Relaxed structures: PtPd3

In PtPd3, every Pt atom was replaced by Co, Ni, Rh or Au. Each began in the structure of PtPd3, and the atoms and the lattice relaxed within its symmetry.

PtPd3 (Cmmm), relaxed in PBEsol (our DFT code):
{"group": "Cmmm", "cell": {"a": 5.491, "b": 7.775, "c": 2.743}, "sites": [["Pd", "2a", 0, 0, 0], ["Pd", "4f", 0.25, 0.25, 0.5], ["Pt", "2b", 0, 0.5, 0]]}

PtPd3 (Cmmm), relaxed in MS0 (VASP):
{"group": "Cmmm", "cell": {"a": 5.476, "b": 7.751, "c": 2.741}, "sites": [["Pd", "2a", 0, 0, 0], ["Pd", "4f", 0.25, 0.25, 0.5], ["Pt", "2b", 0, 0.5, 0]]}

PtPd3 (Cmmm), relaxed in HSE06 (our DFT code):
{"group": "Cmmm", "cell": {"a": 5.647, "b": 7.532, "c": 2.803}, "sites": [["Pd", "2a", 0, 0, 0], ["Pd", "4f", 0.25, 0.25, 0.5], ["Pt", "2b", 0, 0.5, 0]]}

CoPd3 (Cmmm), spin-polarized, relaxed in PBEsol (our DFT code):
{"group": "Cmmm", "cell": {"a": 5.369, "b": 7.579, "c": 2.703}, "sites": [["Co", "2b", 0, 0.5, 0], ["Pd", "2a", 0, 0, 0], ["Pd", "4f", 0.25, 0.25, 0.5]]}

CoPd3 (Cmmm), spin-polarized, relaxed in r2SCAN (our DFT code):
{"group": "Cmmm", "cell": {"a": 5.472, "b": 7.607, "c": 2.728}, "sites": [["Co", "2b", 0, 0.5, 0], ["Pd", "2a", 0, 0, 0], ["Pd", "4f", 0.25, 0.25, 0.5]]}

CoPd3 (Cmmm), spin-polarized, relaxed in HSE06 (our DFT code):
{"group": "Cmmm", "cell": {"a": 5.504, "b": 7.552, "c": 2.818}, "sites": [["Co", "2b", 0, 0.5, 0], ["Pd", "2a", 0, 0, 0], ["Pd", "4f", 0.25, 0.25, 0.5]]}

NiPd3 (Cmmm), spin-polarized, relaxed in r2SCAN (our DFT code):
{"group": "Cmmm", "cell": {"a": 5.409, "b": 7.615, "c": 2.748}, "sites": [["Ni", "2b", 0, 0.5, 0], ["Pd", "2a", 0, 0, 0], ["Pd", "4f", 0.25, 0.25, 0.5]]}

NiPd3 (Cmmm), spin-polarized, relaxed in HSE06 (our DFT code):
{"group": "Cmmm", "cell": {"a": 5.459, "b": 7.572, "c": 2.779}, "sites": [["Ni", "2b", 0, 0.5, 0], ["Pd", "2a", 0, 0, 0], ["Pd", "4f", 0.25, 0.25, 0.5]]}

RhPd3 (Cmmm), relaxed in PBEsol (our DFT code):
{"group": "Cmmm", "cell": {"a": 5.438, "b": 7.701, "c": 2.727}, "sites": [["Pd", "2a", 0, 0, 0], ["Pd", "4f", 0.25, 0.25, 0.5], ["Rh", "2b", 0, 0.5, 0]]}

RhPd3 (Cmmm), relaxed in r2SCAN (our DFT code):
{"group": "Cmmm", "cell": {"a": 5.481, "b": 7.744, "c": 2.751}, "sites": [["Pd", "2a", 0, 0, 0], ["Pd", "4f", 0.25, 0.25, 0.5], ["Rh", "2b", 0, 0.5, 0]]}

RhPd3 (Cmmm), relaxed in MS0 (VASP):
{"group": "Cmmm", "cell": {"a": 5.443, "b": 7.664, "c": 2.74}, "sites": [["Pd", "2a", 0, 0, 0], ["Pd", "4f", 0.25, 0.25, 0.5], ["Rh", "2b", 0, 0.5, 0]]}

RhPd3 (Cmmm), relaxed in HSE06 (our DFT code):
{"group": "Cmmm", "cell": {"a": 5.48, "b": 7.642, "c": 2.772}, "sites": [["Pd", "2a", 0, 0, 0], ["Pd", "4f", 0.25, 0.25, 0.5], ["Rh", "2b", 0, 0.5, 0]]}

AuPd3 (Cmmm), relaxed in PBEsol (our DFT code):
{"group": "Cmmm", "cell": {"a": 5.564, "b": 7.849, "c": 2.776}, "sites": [["Au", "2b", 0, 0.5, 0], ["Pd", "2a", 0, 0, 0], ["Pd", "4f", 0.25, 0.25, 0.5]]}

AuPd3 (Cmmm), relaxed in MS0 (VASP):
{"group": "Cmmm", "cell": {"a": 5.559, "b": 7.835, "c": 2.775}, "sites": [["Au", "2b", 0, 0.5, 0], ["Pd", "2a", 0, 0, 0], ["Pd", "4f", 0.25, 0.25, 0.5]]}

AuPd3 (Cmmm), relaxed in HSE06 (our DFT code) (doubtful: it relaxed to a cell whose proportions differ from the given one's by over 8%):
{"group": "Cmmm", "cell": {"a": 5.711, "b": 7.529, "c": 2.899}, "sites": [["Au", "2b", 0, 0.5, 0], ["Pd", "2a", 0, 0, 0], ["Pd", "4f", 0.25, 0.25, 0.5]]}

NiPd3 (Cmmm), held on the lattice of PtPd3, spin-polarized, relaxed in PBEsol (our DFT code):
{"group": "Cmmm", "cell": {"a": 5.491, "b": 7.774, "c": 2.743}, "sites": [["Ni", "2b", 0, 0.5, 0], ["Pd", "2a", 0, 0, 0], ["Pd", "4f", 0.25, 0.25, 0.5]]}

NiPd3 (Cmmm), held on the lattice of PtPd3, spin-polarized, relaxed in r2SCAN (our DFT code):
{"group": "Cmmm", "cell": {"a": 5.527, "b": 7.847, "c": 2.762}, "sites": [["Ni", "2b", 0, 0.5, 0], ["Pd", "2a", 0, 0, 0], ["Pd", "4f", 0.25, 0.25, 0.5]]}

NiPd3 (Cmmm), held on the lattice of PtPd3, spin-polarized, relaxed in MS0 (VASP):
{"group": "Cmmm", "cell": {"a": 5.476, "b": 7.751, "c": 2.741}, "sites": [["Ni", "2b", 0, 0.5, 0], ["Pd", "2a", 0, 0, 0], ["Pd", "4f", 0.25, 0.25, 0.5]]}

NiPd3 (Cmmm), held on the lattice of PtPd3, spin-polarized, relaxed in HSE06 (our DFT code):
{"group": "Cmmm", "cell": {"a": 5.647, "b": 7.532, "c": 2.803}, "sites": [["Ni", "2b", 0, 0.5, 0], ["Pd", "2a", 0, 0, 0], ["Pd", "4f", 0.25, 0.25, 0.5]]}
